Relaxed structures from a DFT study of SiBr3CH3 adsorbed on Mo(110)

They can include metastable forms and reference structures, such as a clean host or a free molecule. Learned potentials proposed many of the starting structures, and made any amorphous part.

A slab (Br3CH3Mo64Si), relaxed in rev-vdW-DF2 with the first 32 atoms held:
72
Lattice="10.9074 0 0 -3.6358 10.2836 0 0 0 25" pbc="T T F"
Mo 0 0 6
Mo 2.727 0 6
Mo 5.454 0 6
Mo 8.181 0 6
Mo -0.909 2.571 6
Mo 1.818 2.571 6
Mo 4.545 2.571 6
Mo 7.272 2.571 6
Mo -1.818 5.142 6
Mo 0.909 5.142 6
Mo 3.636 5.142 6
Mo 6.363 5.142 6
Mo -2.727 7.713 6
Mo 0 7.713 6
Mo 2.727 7.713 6
Mo 5.454 7.713 6
Mo 0.909 1.285 8.226
Mo 3.636 1.285 8.226
Mo 6.363 1.285 8.226
Mo 9.089 1.285 8.226
Mo 0 3.856 8.226
Mo 2.727 3.856 8.226
Mo 5.454 3.856 8.226
Mo 8.181 3.856 8.226
Mo -0.909 6.427 8.226
Mo 1.818 6.427 8.226
Mo 4.545 6.427 8.226
Mo 7.272 6.427 8.226
Mo -1.818 8.998 8.226
Mo 0.909 8.998 8.226
Mo 3.636 8.998 8.226
Mo 6.363 8.998 8.226
Mo 2.725 0 10.459
Mo 5.452 0 10.461
Mo 8.173 0.006 10.47
Mo 10.901 0.004 10.46
Mo 1.819 2.573 10.454
Mo 4.555 2.566 10.466
Mo 7.283 2.563 10.47
Mo 9.991 2.576 10.47
Mo -1.819 5.144 10.462
Mo 0.908 5.138 10.467
Mo 3.636 5.141 10.457
Mo 6.371 5.134 10.466
Mo -2.728 7.714 10.459
Mo 0 7.712 10.471
Mo 2.73 7.714 10.467
Mo 5.452 7.71 10.454
Mo 0.937 1.285 12.586
Mo 3.615 1.277 12.59
Mo 9.097 1.28 12.634
Mo 0.023 3.873 12.584
Mo 2.729 3.855 12.603
Mo 5.428 3.874 12.572
Mo -0.898 6.445 12.601
Mo 1.825 6.422 12.611
Mo 4.546 6.426 12.603
Mo 7.272 6.449 12.59
Mo -1.822 9.001 12.61
Mo 0.895 8.982 12.601
Mo 3.628 8.97 12.584
Mo 6.372 8.972 12.586
Mo 6.349 1.264 12.658
Mo 8.195 3.876 12.659
Br 9.634 0.895 15.357
Br 5.996 1.215 15.406
Br 8.121 4.217 15.41
Si 7.914 2.109 16.269
C 7.908 2.106 18.135
H 7.806 1.076 18.503
H 8.849 2.532 18.511
H 7.066 2.707 18.507

A slab (Br3CH3Mo64Si), relaxed in rev-vdW-DF2 with the first 32 atoms held:
72
Lattice="10.9074 0 0 -3.6358 10.2836 0 0 0 25" pbc="T T F"
Mo 0 0 6
Mo 2.727 0 6
Mo 5.454 0 6
Mo 8.181 0 6
Mo -0.909 2.571 6
Mo 1.818 2.571 6
Mo 4.545 2.571 6
Mo 7.272 2.571 6
Mo -1.818 5.142 6
Mo 0.909 5.142 6
Mo 3.636 5.142 6
Mo 6.363 5.142 6
Mo -2.727 7.713 6
Mo 0 7.713 6
Mo 2.727 7.713 6
Mo 5.454 7.713 6
Mo 0.909 1.285 8.226
Mo 3.636 1.285 8.226
Mo 6.363 1.285 8.226
Mo 9.089 1.285 8.226
Mo 0 3.856 8.226
Mo 2.727 3.856 8.226
Mo 5.454 3.856 8.226
Mo 8.181 3.856 8.226
Mo -0.909 6.427 8.226
Mo 1.818 6.427 8.226
Mo 4.545 6.427 8.226
Mo 7.272 6.427 8.226
Mo -1.818 8.998 8.226
Mo 0.909 8.998 8.226
Mo 3.636 8.998 8.226
Mo 6.363 8.998 8.226
Mo 5.447 0.006 10.465
Mo 8.179 0.001 10.457
Mo -0.907 2.569 10.455
Mo 1.826 2.564 10.471
Mo 4.545 2.571 10.464
Mo 7.273 2.57 10.463
Mo -1.817 5.14 10.462
Mo 0.907 5.142 10.457
Mo 3.634 5.142 10.464
Mo 6.363 5.142 10.469
Mo -2.726 7.712 10.463
Mo -0.008 7.717 10.465
Mo 2.726 7.713 10.456
Mo 5.453 7.714 10.464
Mo -3.627 10.279 10.47
Mo -0.906 10.281 10.46
Mo 0.885 1.302 12.573
Mo 6.382 1.289 12.59
Mo 9.085 1.283 12.604
Mo 0.001 3.861 12.604
Mo 2.726 3.881 12.587
Mo 5.465 3.87 12.599
Mo 8.188 3.851 12.601
Mo -0.907 6.409 12.59
Mo 1.821 6.428 12.604
Mo 4.536 6.433 12.604
Mo 7.263 6.412 12.599
Mo 0.922 8.988 12.574
Mo 3.635 8.995 12.604
Mo 6.337 8.99 12.585
Mo 3.653 1.288 12.667
Mo -1.813 8.979 12.667
Br 3.625 1.644 15.398
H 1.38 8.621 15.406
Br -2.196 8.941 15.394
C 1.067 8.839 16.442
Si -0.425 9.936 16.465
H 0.83 7.891 16.946
H 1.897 9.338 16.965
Br 2.577 0.117 18.546

A slab (Br3CH3Mo64Si), relaxed in rev-vdW-DF2 with the first 32 atoms held:
72
Lattice="10.9074 0 0 -3.6358 10.2836 0 0 0 25" pbc="T T F"
Mo 0 0 6
Mo 2.727 0 6
Mo 5.454 0 6
Mo 8.181 0 6
Mo -0.909 2.571 6
Mo 1.818 2.571 6
Mo 4.545 2.571 6
Mo 7.272 2.571 6
Mo -1.818 5.142 6
Mo 0.909 5.142 6
Mo 3.636 5.142 6
Mo 6.363 5.142 6
Mo -2.727 7.713 6
Mo 0 7.713 6
Mo 2.727 7.713 6
Mo 5.454 7.713 6
Mo 0.909 1.285 8.226
Mo 3.636 1.285 8.226
Mo 6.363 1.285 8.226
Mo 9.089 1.285 8.226
Mo 0 3.856 8.226
Mo 2.727 3.856 8.226
Mo 5.454 3.856 8.226
Mo 8.181 3.856 8.226
Mo -0.909 6.427 8.226
Mo 1.818 6.427 8.226
Mo 4.545 6.427 8.226
Mo 7.272 6.427 8.226
Mo -1.818 8.998 8.226
Mo 0.909 8.998 8.226
Mo 3.636 8.998 8.226
Mo 6.363 8.998 8.226
Mo 2.725 0.001 10.457
Mo 5.452 0 10.464
Mo 8.181 0 10.469
Mo -0.909 2.57 10.464
Mo 1.81 2.575 10.465
Mo 4.544 2.572 10.455
Mo 7.271 2.573 10.464
Mo -1.809 5.137 10.471
Mo 0.912 5.14 10.46
Mo 3.629 5.148 10.465
Mo 6.362 5.143 10.457
Mo -2.725 7.711 10.456
Mo 0.008 7.706 10.471
Mo 2.728 7.713 10.463
Mo 5.455 7.712 10.462
Mo -3.635 10.282 10.462
Mo 0.912 1.266 12.59
Mo 3.639 1.287 12.604
Mo 6.355 1.291 12.604
Mo 9.081 1.27 12.599
Mo 2.741 3.847 12.574
Mo 8.156 3.849 12.587
Mo 5.454 3.853 12.604
Mo -0.932 6.444 12.573
Mo 4.564 6.432 12.59
Mo 7.268 6.426 12.604
Mo -1.817 9.003 12.604
Mo 0.908 9.024 12.586
Mo 3.648 9.012 12.599
Mo 6.37 8.994 12.601
Mo 0.004 3.839 12.667
Mo 1.836 6.43 12.667
H 3.218 3.496 15.39
Br -0.354 3.769 15.397
Br 1.78 6.792 15.396
C 2.918 3.724 16.429
Si 1.405 4.792 16.461
H 3.747 4.248 16.928
H 2.71 2.779 16.951
Br 0.772 5.241 18.546

A slab (Br3CH3Mo64Si), relaxed in rev-vdW-DF2 with the first 32 atoms held:
72
Lattice="10.9074 0 0 -3.6358 10.2836 0 0 0 25" pbc="T T F"
Mo 0 0 6
Mo 2.727 0 6
Mo 5.454 0 6
Mo 8.181 0 6
Mo -0.909 2.571 6
Mo 1.818 2.571 6
Mo 4.545 2.571 6
Mo 7.272 2.571 6
Mo -1.818 5.142 6
Mo 0.909 5.142 6
Mo 3.636 5.142 6
Mo 6.363 5.142 6
Mo -2.727 7.713 6
Mo 0 7.713 6
Mo 2.727 7.713 6
Mo 5.454 7.713 6
Mo 0.909 1.285 8.226
Mo 3.636 1.285 8.226
Mo 6.363 1.285 8.226
Mo 9.089 1.285 8.226
Mo 0 3.856 8.226
Mo 2.727 3.856 8.226
Mo 5.454 3.856 8.226
Mo 8.181 3.856 8.226
Mo -0.909 6.427 8.226
Mo 1.818 6.427 8.226
Mo 4.545 6.427 8.226
Mo 7.272 6.427 8.226
Mo -1.818 8.998 8.226
Mo 0.909 8.998 8.226
Mo 3.636 8.998 8.226
Mo 6.363 8.998 8.226
Mo 0.003 0.001 10.459
Mo 5.452 0.011 10.473
Mo 8.176 0.004 10.462
Mo -0.908 2.57 10.46
Mo 1.824 2.564 10.461
Mo 4.545 2.568 10.475
Mo 7.277 2.573 10.465
Mo -1.818 5.142 10.467
Mo 0.913 5.14 10.46
Mo 3.633 5.145 10.451
Mo 6.363 5.147 10.461
Mo -2.728 7.715 10.465
Mo -0.002 7.71 10.462
Mo 2.723 7.716 10.457
Mo 5.453 7.713 10.456
Mo -0.906 10.275 10.466
Mo 0.916 1.283 12.606
Mo 3.601 1.333 12.63
Mo 6.42 1.25 12.646
Mo 9.082 1.29 12.607
Mo 0.004 3.846 12.603
Mo 2.713 3.884 12.609
Mo 5.457 3.912 12.567
Mo 8.194 3.858 12.607
Mo -0.932 6.402 12.584
Mo 1.834 6.394 12.596
Mo 4.54 6.442 12.609
Mo 7.268 6.43 12.605
Mo -1.85 8.996 12.598
Mo 0.901 8.956 12.627
Mo 3.652 8.988 12.589
Mo 6.362 8.999 12.601
Br 5.061 1.77 14.939
Br 0.614 8.435 15.302
H 3.993 9.483 15.61
Si 1.746 10.129 16.409
C 3.552 9.715 16.593
H 7.719 0.292 17.027
H 3.661 8.846 17.26
Br 4.454 0.232 18.407

A slab (Br3CH3Mo64Si), relaxed in rev-vdW-DF2 with the first 32 atoms held:
72
Lattice="10.9074 0 0 -3.6358 10.2836 0 0 0 25" pbc="T T F"
Mo 0 0 6
Mo 2.727 0 6
Mo 5.454 0 6
Mo 8.181 0 6
Mo -0.909 2.571 6
Mo 1.818 2.571 6
Mo 4.545 2.571 6
Mo 7.272 2.571 6
Mo -1.818 5.142 6
Mo 0.909 5.142 6
Mo 3.636 5.142 6
Mo 6.363 5.142 6
Mo -2.727 7.713 6
Mo 0 7.713 6
Mo 2.727 7.713 6
Mo 5.454 7.713 6
Mo 0.909 1.285 8.226
Mo 3.636 1.285 8.226
Mo 6.363 1.285 8.226
Mo 9.089 1.285 8.226
Mo 0 3.856 8.226
Mo 2.727 3.856 8.226
Mo 5.454 3.856 8.226
Mo 8.181 3.856 8.226
Mo -0.909 6.427 8.226
Mo 1.818 6.427 8.226
Mo 4.545 6.427 8.226
Mo 7.272 6.427 8.226
Mo -1.818 8.998 8.226
Mo 0.909 8.998 8.226
Mo 3.636 8.998 8.226
Mo 6.363 8.998 8.226
Mo -0.001 0.001 10.463
Mo 2.724 -0.001 10.462
Mo 5.458 -0.001 10.452
Mo 8.171 0.006 10.467
Mo -0.907 2.573 10.459
Mo 1.81 2.57 10.454
Mo 4.549 2.574 10.476
Mo 7.266 2.572 10.465
Mo 0.917 5.135 10.467
Mo 3.637 5.136 10.471
Mo 6.369 5.149 10.457
Mo 9.089 5.135 10.466
Mo 0.004 7.714 10.466
Mo 2.725 7.711 10.453
Mo 5.453 7.718 10.459
Mo 8.178 7.712 10.468
Mo 3.616 1.242 12.548
Mo 0.895 1.283 12.602
Mo 9.106 1.29 12.587
Mo 5.501 3.843 12.617
Mo 0.016 3.852 12.607
Mo 2.692 3.885 12.646
Mo 8.181 3.866 12.598
Mo -0.908 6.428 12.605
Mo 1.82 6.439 12.609
Mo 7.286 6.437 12.601
Mo 4.545 6.471 12.571
Mo -1.829 8.994 12.605
Mo 0.907 8.976 12.596
Mo 3.628 8.994 12.596
Mo 6.372 8.999 12.607
Mo 6.362 1.265 12.683
Br 4.187 4.151 14.993
H 3.084 0.596 15.348
Br 6.58 1.25 15.442
Si 4.685 2.203 16.346
C 3.264 1.005 16.359
H 2.352 1.514 16.702
H 3.502 0.174 17.042
Br 5.147 2.923 18.408
